Relaxed crystal structures

EuTl3 (P63/mmc), relaxed in r2SCAN:
{"group": "P6_3/mmc", "cell": {"a": 7.015, "c": 5.353}, "sites": [["Eu", "2c", "1/3", "2/3", 0.25], ["Tl", "6h", 0.8377, 0.6754, 0.25]]}

CaLaTl2 (Fm-3m), relaxed in r2SCAN:
{"group": "Fm-3m", "cell": {"a": 7.846}, "sites": [["Ca", "4a", 0, 0, 0], ["La", "4b", 0.5, 0.5, 0.5], ["Tl", "8c", 0.25, 0.25, 0.25]]}

LiLa4Tl3 (Im-3m), relaxed in r2SCAN:
{"group": "Im-3m", "cell": {"a": 7.918}, "sites": [["Li", "2a", 0, 0, 0], ["Tl", "6b", 0, 0.5, 0.5], ["La", "8c", 0.25, 0.25, 0.25]]}

NaLa3Tl4 (Im-3m), relaxed in r2SCAN:
{"group": "Im-3m", "cell": {"a": 7.892}, "sites": [["Na", "2a", 0, 0, 0], ["La", "6b", 0, 0.5, 0.5], ["Tl", "8c", 0.25, 0.25, 0.25]]}

SrLaTl2 (P4/mmm), relaxed in r2SCAN:
{"group": "P4/mmm", "cell": {"a": 5.675, "c": 4.022}, "sites": [["La", "1a", 0, 0, 0], ["Sr", "1c", 0.5, 0.5, 0], ["Tl", "2e", 0, 0.5, 0.5]]}

CaLuTl2 (P4/mmm), relaxed in r2SCAN:
{"group": "P4/mmm", "cell": {"a": 5.38, "c": 3.713}, "sites": [["Lu", "1a", 0, 0, 0], ["Ca", "1c", 0.5, 0.5, 0], ["Tl", "2e", 0, 0.5, 0.5]]}

CaNdTl2 (P4/mmm), relaxed in BEEF-vdW:
{"group": "P4/mmm", "cell": {"a": 5.551, "c": 3.981}, "sites": [["Nd", "1a", 0, 0, 0], ["Ca", "1c", 0.5, 0.5, 0], ["Tl", "2e", 0, 0.5, 0.5]]}

CaHoTl2 (P4/mmm), relaxed in r2SCAN:
{"group": "P4/mmm", "cell": {"a": 5.401, "c": 3.749}, "sites": [["Ho", "1a", 0, 0, 0], ["Ca", "1c", 0.5, 0.5, 0], ["Tl", "2e", 0, 0.5, 0.5]]}

CaTbTl2 (P4/mmm), relaxed in BEEF-vdW:
{"group": "P4/mmm", "cell": {"a": 5.527, "c": 3.829}, "sites": [["Tb", "1a", 0, 0, 0], ["Ca", "1c", 0.5, 0.5, 0], ["Tl", "2e", 0, 0.5, 0.5]]}

CaTbTl2 (P4/mmm), relaxed in r2SCAN:
{"group": "P4/mmm", "cell": {"a": 5.419, "c": 3.776}, "sites": [["Tb", "1a", 0, 0, 0], ["Ca", "1c", 0.5, 0.5, 0], ["Tl", "2e", 0, 0.5, 0.5]]}

SrSmTl2 (P4/mmm), relaxed in BEEF-vdW:
{"group": "P4/mmm", "cell": {"a": 5.709, "c": 3.934}, "sites": [["Sm", "1a", 0, 0, 0], ["Sr", "1c", 0.5, 0.5, 0], ["Tl", "2e", 0, 0.5, 0.5]]}

LiThTl2 (Fm-3m), relaxed in BEEF-vdW:
{"group": "Fm-3m", "cell": {"a": 7.588}, "sites": [["Li", "4a", 0, 0, 0], ["Th", "4b", 0.5, 0.5, 0.5], ["Tl", "8c", 0.25, 0.25, 0.25]]}

CaGdTl2 (P4/mmm), relaxed in r2SCAN:
{"group": "P4/mmm", "cell": {"a": 5.499, "c": 3.724}, "sites": [["Gd", "1a", 0, 0, 0], ["Ca", "1c", 0.5, 0.5, 0], ["Tl", "2e", 0, 0.5, 0.5]]}

CaGdTl2 (P4/mmm), relaxed in r2SCAN:
{"group": "P4/mmm", "cell": {"a": 3.768, "c": 7.905}, "sites": [["Ca", "1a", 0, 0, 0], ["Gd", "1b", 0, 0, 0.5], ["Tl", "2h", 0.5, 0.5, 0.2493]]}

CaGdTl2 (Amm2), relaxed in r2SCAN:
{"group": "Amm2", "cell": {"a": 4.855, "b": 4.044, "c": 11.967}, "sites": [["Gd", "2a", 0, 0, 0.138], ["Tl", "2a", 0, 0, 0.4069], ["Ca", "2b", 0.5, 0, 0.8523], ["Tl", "2b", 0.5, 0, 0.5805]]}

CaGdTl2 (Fm-3m), relaxed in r2SCAN:
{"group": "Fm-3m", "cell": {"a": 7.673}, "sites": [["Ca", "4a", 0, 0, 0], ["Gd", "4b", 0.5, 0.5, 0.5], ["Tl", "8c", 0.25, 0.25, 0.25]]}
